Relaxed point defects in Ru2Ge3 (Pbcn)

Each is one defect in a periodic cell, named by the atoms that it adds and removes. Nearby atoms may have rearranged, and its site needn't be the most stable one. Unless it was free, the lattice is the bulk crystal's, which may come from another functional.

One interstitial He atom (Ge48HeRu32), relaxed in r2SCAN with the lattice free:
81
Lattice="0.0014 9.2643 5.7344 0.0013 -9.2643 5.7343 11.4836 0 -5.7317" pbc="T T T"
Ru 11.471 0.415 -4.272
Ge 9.462 -0.606 -3.345
Ge 10.621 2.002 -2.588
Ge 9.914 -3.702 -2.292
Ge 7.281 0.941 -2.284
Ru 11.479 -5.302 -1.406
Ru 8.649 -1.718 -1.355
Ru 5.729 -0.669 -1.406
Ru 11.474 -0.392 -1.405
Ru 8.561 2.906 -1.351
Ru 11.465 3.963 -1.403
Ge 7.772 -4.005 -0.482
Ge 9.465 0.623 -0.463
Ge 4.178 0.941 -0.527
Ge 7.733 5.256 -0.458
Ge 4.877 -2.636 -0.23
Ge 10.62 -2.023 0.221
Ge 6.593 2.631 0.247
Ge 10.619 7.28 0.267
Ge 1.997 -0.606 0.533
Ge 9.95 -5.574 0.586
Ge 7.243 -0.95 0.585
Ge 9.927 3.717 0.591
Ru 2.909 -2.876 1.409
Ru 2.802 1.755 1.396
Ru 8.659 -7.509 1.526
Ru 5.732 -4.224 1.46
Ru 11.473 -3.932 1.463
Ru 8.56 -2.878 1.512
Ru 11.473 0.443 1.463
Ru 5.738 0.713 1.463
Ru 8.657 1.763 1.508
Ru 5.728 5.041 1.463
Ru 11.473 5.337 1.463
Ru 8.552 6.388 1.513
Ge 4.211 -0.929 2.328
Ge 1.511 3.69 2.337
Ge 7.758 -5.212 2.419
Ge 9.529 -0.65 2.377
Ge 7.712 4.003 2.42
Ge 4.842 2.748 2.544
Ge 4.867 -6.633 2.676
Ge 0.841 -1.984 2.656
Ge 6.581 -2.647 3.13
Ge 10.618 2.027 3.127
Ge 6.584 6.629 3.152
Ge 3.727 -4.008 3.381
Ge 1.984 0.636 3.38
Ge 7.436 0.737 3.403
Ge 3.688 5.26 3.404
Ge 9.923 -3.684 3.459
Ru 2.9 -6.358 4.274
Ru 5.731 -5.022 4.329
Ru 2.824 -1.712 4.281
Ru 5.731 -0.752 4.328
Ru 11.471 -0.392 4.331
He 5.731 1.822 4.329
Ru 2.895 2.891 4.26
Ru 5.731 4.345 4.329
Ru 2.812 7.546 4.278
Ru 8.638 -1.712 4.376
Ru 8.567 2.891 4.398
Ge 1.538 -3.684 5.198
Ge 1.547 5.563 5.214
Ge 9.477 0.636 5.277
Ge 4.026 0.737 5.254
Ge 0.839 -7.262 5.511
Ge 4.88 -2.647 5.527
Ge 0.844 2.027 5.53
Ge 6.62 2.748 6.113
Ge 3.704 -5.212 6.238
Ge 3.75 4.003 6.237
Ge 7.25 -0.929 6.329
Ge 1.932 -0.651 6.28
Ru 2.901 -2.878 7.145
Ru 2.804 1.763 7.149
Ru 5.724 0.713 7.195
Ge 4.217 -0.949 8.072
Ge 1.535 3.717 8.066
Ge 0.842 -2.023 8.436
Ge 1.996 0.623 9.12

One interstitial Co atom (CoGe48Ru32, net moment 1 μB), relaxed in r2SCAN with the lattice free:
81
Lattice="0.0022 9.2815 5.7433 0.0021 -9.2815 5.7433 11.4713 0 -5.739" pbc="T T T"
Ge 9.472 -0.612 -3.362
Ge 10.625 2.025 -2.679
Ge 9.951 -3.702 -2.309
Ge 7.232 0.985 -2.315
Ru 5.731 -0.685 -1.472
Ru 8.669 -1.759 -1.395
Ru 8.568 2.893 -1.381
Ge 4.25 0.986 -0.579
Ge 7.742 -4.012 -0.502
Ge 9.538 0.665 -0.524
Ge 7.784 5.216 -0.463
Ge 4.871 -2.78 -0.42
Ge 10.609 -2.011 0.244
Ge 6.595 2.685 0.257
Ge 10.634 7.285 0.253
Ge 9.933 -5.594 0.546
Ge 7.434 -0.708 0.481
Ge 2.019 -0.63 0.474
Ge 9.945 3.687 0.571
Ru 5.738 -4.417 1.432
Ru 11.466 -3.963 1.432
Ru 2.937 -2.89 1.367
Co 5.738 -1.868 1.432
Ru 0.015 0.39 1.43
Ru 11.462 0.39 1.434
Ru 5.738 0.78 1.432
Ru 2.826 1.722 1.38
Ru 5.738 5.046 1.432
Ru 8.664 -7.564 1.484
Ru 8.54 -2.89 1.497
Ru 8.651 1.722 1.483
Ru 8.578 6.38 1.493
Ge 1.532 3.687 2.293
Ge 7.789 -5.269 2.366
Ge 4.043 -0.708 2.383
Ge 9.458 -0.63 2.39
Ge 7.75 4.037 2.388
Ge 4.881 -6.627 2.606
Ge 0.868 -2.011 2.619
Ge 4.882 2.685 2.607
Ge 10.622 1.982 3.113
Ge 6.607 6.671 3.074
Ge 6.606 -2.78 3.283
Ge 3.693 5.216 3.326
Ge 3.735 -4.012 3.365
Ge 9.952 -3.692 3.424
Ge 1.939 0.665 3.387
Ge 7.227 0.986 3.443
Ru 2.919 -6.388 4.249
Ru 2.909 2.893 4.245
Ru 2.808 7.514 4.23
Ru 0.003 -5.345 4.301
Ru 5.739 -5.027 4.314
Ru 2.808 -1.759 4.259
Ru 5.746 -0.685 4.335
Ru 0.003 -0.439 4.301
Ru 0.003 3.94 4.301
Ru 5.74 4.254 4.293
Ru 8.672 -1.768 4.377
Ru 8.56 2.893 4.358
Ge 1.526 -3.702 5.173
Ge 9.462 0.605 5.227
Ge 4.245 0.985 5.179
Ge 1.527 5.59 5.183
Ge 0.857 -7.3 5.494
Ge 4.872 -2.611 5.533
Ge 0.852 2.025 5.543
Ge 6.598 2.654 6.001
Ge 3.729 -5.245 6.219
Ge 2.005 -0.612 6.226
Ge 3.69 4.013 6.241
Ge 7.309 -0.921 6.302
Ru 2.901 -2.902 7.114
Ru 2.816 1.717 7.123
Ru 5.741 0.679 7.175
Ru 0.013 5.319 7.175
Ge 4.173 -0.921 8.048
Ge 1.546 3.688 8.061
Ge 0.845 -1.997 8.354
Ge 2.02 0.605 9.123
Ru 0.005 -0.41 10.045

One interstitial F atom (FGe48Ru32, net moment 1 μB), relaxed in r2SCAN with the lattice free:
81
Lattice="0.0257 9.3314 5.772 -0.0081 -9.3141 5.7439 11.4654 0.0122 -5.7403" pbc="T T T"
Ge 10.108 -1.053 -3.47
Ge 7.648 0.268 -2.817
Ge 10.47 2.092 -2.499
Ge 9.617 -3.898 -2.378
Ru 8.602 -1.609 -1.456
Ru 5.675 -0.618 -1.468
Ru 11.466 -0.365 -1.418
F 7.413 1.516 -1.394
Ru 8.63 3.337 -1.421
Ge 7.731 5.451 -0.477
Ge 3.948 0.726 -0.379
Ge 7.671 -4.062 -0.271
Ge 4.808 -2.516 -0.255
Ge 10.617 6.808 -0.321
Ge 10.578 -2.377 -0.181
Ge 9.556 0.603 -0.244
Ge 6.52 2.806 0.322
Ge 7.204 -0.851 0.523
Ge 10.046 -5.635 0.589
Ge 1.592 -0.799 0.56
Ge 10.005 3.797 0.612
Ge 3.911 4.019 0.642
Ru 8.605 -7.363 1.435
Ru 5.722 -3.932 1.441
Ru 2.859 -2.671 1.441
Ru 8.598 -2.623 1.437
Ru 2.855 1.944 1.44
Ru 5.753 5.366 1.426
Ru 0.004 0.762 1.453
Ru 5.735 0.812 1.466
Ru 8.646 1.998 1.504
Ru 11.483 5.466 1.483
Ru 8.595 6.555 1.48
Ge 7.137 -5.652 2.324
Ge 4.227 -0.859 2.306
Ge 9.961 -0.841 2.341
Ge 1.359 3.615 2.327
Ge 7.562 4.074 2.382
Ge 0.941 -2.436 3.119
Ge 6.637 -2.438 3.095
Ge 4.856 2.32 3.072
Ge 4.868 -7.16 3.205
Ge 3.776 -4.06 3.174
Ge 9.553 -3.989 3.18
Ge 10.581 2.132 3.241
Ge 1.948 0.683 3.281
Ge 7.643 0.707 3.28
Ge 3.781 5.33 3.322
Ge 6.595 6.683 3.283
Ru 2.875 -6.211 4.305
Ru 0.011 -5.131 4.311
Ru 5.728 -4.964 4.332
Ru 2.865 -1.528 4.327
Ru 8.612 -1.524 4.343
Ru 5.741 -0.428 4.32
Ru 2.879 3.105 4.333
Ru 0.021 4.273 4.338
Ru 5.756 4.274 4.321
Ru 2.859 7.745 4.321
Ru 8.626 3.136 4.368
Ge 1.839 -3.915 5.325
Ge 3.837 0.706 5.348
Ge 0.903 -7.213 5.412
Ge 4.84 -2.579 5.366
Ge 1.941 5.331 5.423
Ge 9.527 0.6 5.466
Ge 6.667 2.149 5.454
Ge 0.894 2.178 5.469
Ge 7.057 -1.101 6.309
Ge 4.298 3.7 6.341
Ge 1.614 -0.821 6.355
Ru 0.01 -3.909 7.184
Ru 2.902 -2.754 7.173
Ru 0.036 0.765 7.211
Ru 5.736 0.759 7.188
Ru 2.882 1.942 7.202
Ge 4.28 -0.968 8.047
Ge 1.451 3.693 8.063
Ge 0.912 -2.5 8.907
Ge 1.995 0.635 9.028
Ru 0.016 -0.385 10.076

One interstitial Cl atom (ClGe48Ru32), relaxed in r2SCAN with the lattice free:
81
Lattice="-0.0105 9.2679 5.7595 -0.0176 -9.2793 5.7779 11.5524 -0.0014 5.7406" pbc="T T T"
Ge 3.821 -0.639 2.325
Ge 0.823 -2.68 3.142
Ge 1.735 0.772 3.438
Ru 2.909 -1.703 4.321
Ru 5.788 -0.403 4.269
Ru 0.01 4.18 4.266
Ru 2.857 2.885 4.353
Ge 1.988 -4.035 5.2
Ge 2.006 5.249 5.236
Ge 3.801 0.606 5.266
Ge 6.661 2.048 5.491
Ge 4.911 -2.114 5.799
Ge 0.868 2.563 5.915
Ge 7.783 -0.609 6.212
Ge 4.238 -5.554 6.294
Ge 1.444 -1.026 6.268
Ge 4.261 3.704 6.251
Ge 1.51 8.313 6.306
Ge 0.644 -6.497 6.863
Ru 0.021 -4.184 7.146
Ru 8.686 -2.885 7.083
Ru 8.608 1.772 7.123
Ru 0.046 5.02 7.145
Ru 5.777 -3.924 7.154
Ru 2.851 -2.868 7.2
Ru 5.807 0.453 7.153
Ru 2.971 1.772 7.203
Ru 5.783 5.347 7.16
Ru 2.852 6.417 7.191
Ru 2.939 -7.498 7.262
Ru 11.515 0.596 7.266
Ge 7.24 -5.619 8.042
Ge 3.915 -0.72 8.043
Ge 7.345 3.73 8.038
Ge 2.127 4.028 7.987
Ge 10.015 -1.063 8.052
Ge 2.173 -5.092 8.225
Ge 6.637 -1.964 8.345
Ge 6.648 7.2 8.451
Ge 4.966 2.028 8.807
Ge 4.9 -7.27 8.884
Ge 0.843 -2.649 8.872
Ge 1.764 0.467 8.923
Ge 10.624 2.145 8.877
Ge 9.588 5.22 9.043
Ge 9.282 -3.963 9.124
Ge 7.742 0.638 9.079
Ge 4.131 5.491 9.147
Ge 4.31 -3.572 9.18
Ru 8.649 -6.36 9.997
Ru 11.291 -4.77 10.023
Ru 8.551 -1.634 10.013
Ru 11.515 -0.637 10.039
Ru 5.735 -0.394 10.043
Ru 8.657 2.919 10.024
Ru 3.036 2.962 10.044
Ru 5.8 3.971 10.031
Ru 8.634 7.548 9.988
Ru 5.751 -5.294 10.057
Ru 2.903 -1.693 10.079
Ru -0.023 -0.735 10.079
Cl 0.83 2.464 10.337
Ge 7.388 5.531 10.901
Ge 9.913 -8.427 10.983
Ge 7.316 -3.693 10.972
Ge 3.741 0.661 10.999
Ge 9.797 0.739 11.035
Ge 10.606 -2.633 11.172
Ge 6.597 2.009 11.24
Ge 10.688 6.612 11.227
Ge 4.9 -1.981 11.739
Ge 9.556 -5.283 12.012
Ge 9.516 4.051 11.983
Ge 7.688 -0.664 12.061
Ru 8.702 -2.883 12.89
Ru 5.74 0.448 12.929
Ru 11.528 0.7 12.927
Ru 8.562 1.765 12.886
Ge 9.995 -0.943 13.824
Ge 10.593 2.754 14.011
Ge 7.774 0.627 14.884

One interstitial B atom (BGe48Ru32), relaxed in r2SCAN with the lattice free:
81
Lattice="0.001 9.2763 5.7757 0.0032 -9.2502 5.7331 11.434 -0.0144 -5.7501" pbc="T T T"
Ru 11.349 0.65 -4.234
Ge 10.257 -1.45 -3.608
Ge 10.586 2.748 -3.186
B 9.763 0.378 -2.532
Ge 7.636 0.712 -2.381
Ru 8.563 -1.726 -1.563
Ru 11.429 -5.015 -1.45
Ru 11.403 -0.74 -1.537
Ru 8.592 3.067 -1.473
Ru 5.727 -0.402 -1.449
Ru 11.43 4.244 -1.43
Ge 7.206 -3.62 -0.595
Ge 9.979 1.121 -0.551
Ge 3.728 0.638 -0.519
Ge 10.606 6.54 -0.374
Ge 10.579 -2.638 -0.251
Ge 6.584 2.05 -0.201
Ge 4.86 -1.976 0.223
Ge 7.739 -0.598 0.449
Ge 9.398 -5.22 0.467
Ge 1.542 -0.905 0.549
Ge 4.185 3.687 0.56
Ge 9.413 4.004 0.565
Ru 8.625 -2.877 1.34
Ru 8.542 -7.523 1.375
Ru 11.433 -4.214 1.427
Ru 5.711 -3.922 1.412
Ru 5.723 0.41 1.421
Ru 8.538 1.723 1.399
Ru 11.424 5.071 1.44
Ru 5.713 5.324 1.435
Ru 8.596 6.317 1.381
Ru 2.799 -2.893 1.468
Ru 11.432 0.723 1.46
Ru 2.889 1.737 1.478
Ge 7.245 -5.552 2.277
Ge 2.01 -5.247 2.333
Ge 9.87 -0.894 2.293
Ge 3.726 -0.622 2.347
Ge 7.253 3.696 2.325
Ge 2.011 4.025 2.366
Ge 6.573 -1.979 2.623
Ge 6.576 7.291 2.62
Ge 10.598 2.634 2.686
Ge 4.85 -7.229 3.067
Ge 4.869 2 3.114
Ge 0.926 -2.734 3.187
Ge 9.41 -3.983 3.328
Ge 4.184 -3.658 3.413
Ge 7.721 0.621 3.385
Ge 1.617 0.873 3.436
Ge 9.367 5.224 3.417
Ge 4.187 5.598 3.429
Ru 8.531 -1.72 4.244
Ru 2.796 -6.351 4.347
Ru 5.691 -5.302 4.284
Ru 5.719 -0.385 4.308
Ru 8.629 2.888 4.27
Ru 5.718 3.962 4.313
Ru 2.907 -1.694 4.354
Ru 2.803 2.908 4.358
Ru 2.912 7.566 4.368
Ge 7.302 -3.749 5.144
Ge 9.857 0.892 5.205
Ge 2.021 5.284 5.226
Ge 2.036 -4.028 5.256
Ge 3.721 0.639 5.253
Ge 6.569 2.012 5.512
Ge 0.834 -6.641 5.966
Ge 4.879 -1.997 5.955
Ge 0.857 2.672 5.988
Ge 1.491 -0.92 6.287
Ge 7.738 -0.622 6.262
Ge 4.177 3.725 6.3
Ru 2.81 -2.876 7.218
Ru 5.724 0.425 7.194
Ru 2.908 1.766 7.233
Ge 3.71 -0.601 8.089
Ge 0.867 -2.572 8.812
Ge 1.564 0.939 9.186
Ru 0.005 -0.662 10.062
